Relaxed structures: I41/amd BaCu2O2(001) on F-43m BN(100)

2 cells of BaCu2O2(001) on 10 of BN(100), with [1-10] along [02-1]; the film is strained by +0.3% and +0.3% in the plane and +0.0% along its normal. The learned potential PET-MAD placed the film on the substrate, for up to three pairs of terminations. DFT then relaxed up to 6 Å on each side of the interface, with the rest of the substrate held and the rest of the film rigid, and the same atoms of each slab alone.

The strained slab of I41/amd BaCu2O2(001) alone (16 Ba, 32 Cu and 32 O atoms), relaxed in r2SCAN+rVV10:
80
Lattice="-2.5531 7.6592 0 -7.6592 -2.5531 0 0 0 32" pbc="T T F"
Ba -4.611 -1.014 7.123
Cu -7.291 2.22 7.107
Ba -2.491 3.746 7.09
O -4.519 5.264 7.095
Cu -3.697 6.85 7.136
O -6.68 0.538 7.167
O -8.121 3.921 7.459
O -3.248 1.305 7.593
Cu -9.455 4.534 8.58
Cu -1.907 0.796 8.691
Cu -4.425 1.971 8.829
Cu -7.15 3.557 9.046
Ba -7.124 0.239 9.694
O -0.494 0.208 9.682
O -4.558 -1.074 9.823
O -5.654 2.835 9.842
O -2.021 4.029 9.805
Ba -4.556 5.299 9.786
Cu -8.98 2.758 10.947
Cu -3.896 0.202 10.978
Cu -2.627 2.722 10.967
Cu -7.724 5.271 10.968
O -3.243 1.453 12.165
O -8.349 4.006 12.165
Ba -0.69 0.176 12.272
Ba -5.797 2.729 12.272
O -7.073 0.177 12.38
O -4.52 5.283 12.38
Cu -5.796 -0.461 13.526
Cu -8.349 0.815 13.526
Cu -3.244 4.645 13.526
Cu -5.796 5.921 13.526
O -4.52 -1.099 14.671
O -1.967 4.007 14.671
Ba -3.244 1.453 14.778
Ba -8.35 4.006 14.778
O -0.692 0.177 14.885
O -5.798 2.73 14.885
Cu -7.712 -1.1 16.031
Cu -6.435 1.452 16.031
Cu -5.159 4.006 16.031
Cu -3.882 6.559 16.031
O -7.073 0.176 17.178
O -4.519 5.282 17.178
Ba -4.52 -1.1 17.285
Ba -1.967 4.006 17.285
O -3.244 1.453 17.392
O -8.35 4.006 17.392
Cu -1.967 0.815 18.538
Cu -4.52 2.091 18.538
Cu -7.073 3.368 18.538
Cu -9.626 4.644 18.538
O -0.691 0.177 19.684
O -5.797 2.73 19.684
Ba -7.074 0.177 19.791
Ba -4.521 5.283 19.791
O -4.522 -1.099 19.898
O -1.969 4.007 19.898
Cu -3.886 0.156 21.1
Cu -8.992 2.709 21.1
Cu -2.592 2.742 21.089
Cu -7.698 5.295 21.089
O -3.235 1.455 22.243
O -8.342 4.008 22.243
O -7.013 0.239 22.292
Ba -0.678 0.167 22.328
Ba -5.784 2.72 22.328
O -4.46 5.345 22.292
Cu -5.693 -0.459 23.349
Cu -3.14 4.647 23.349
Cu -8.371 0.873 23.35
Cu -5.818 5.979 23.35
O -4.472 -1.036 24.542
O -1.919 4.07 24.542
Cu -7.47 -0.782 24.886
O -0.903 0.338 24.923
O -6.009 2.891 24.923
Cu -4.917 4.324 24.886
Ba -3.222 1.353 24.975
Ba -8.328 3.906 24.975
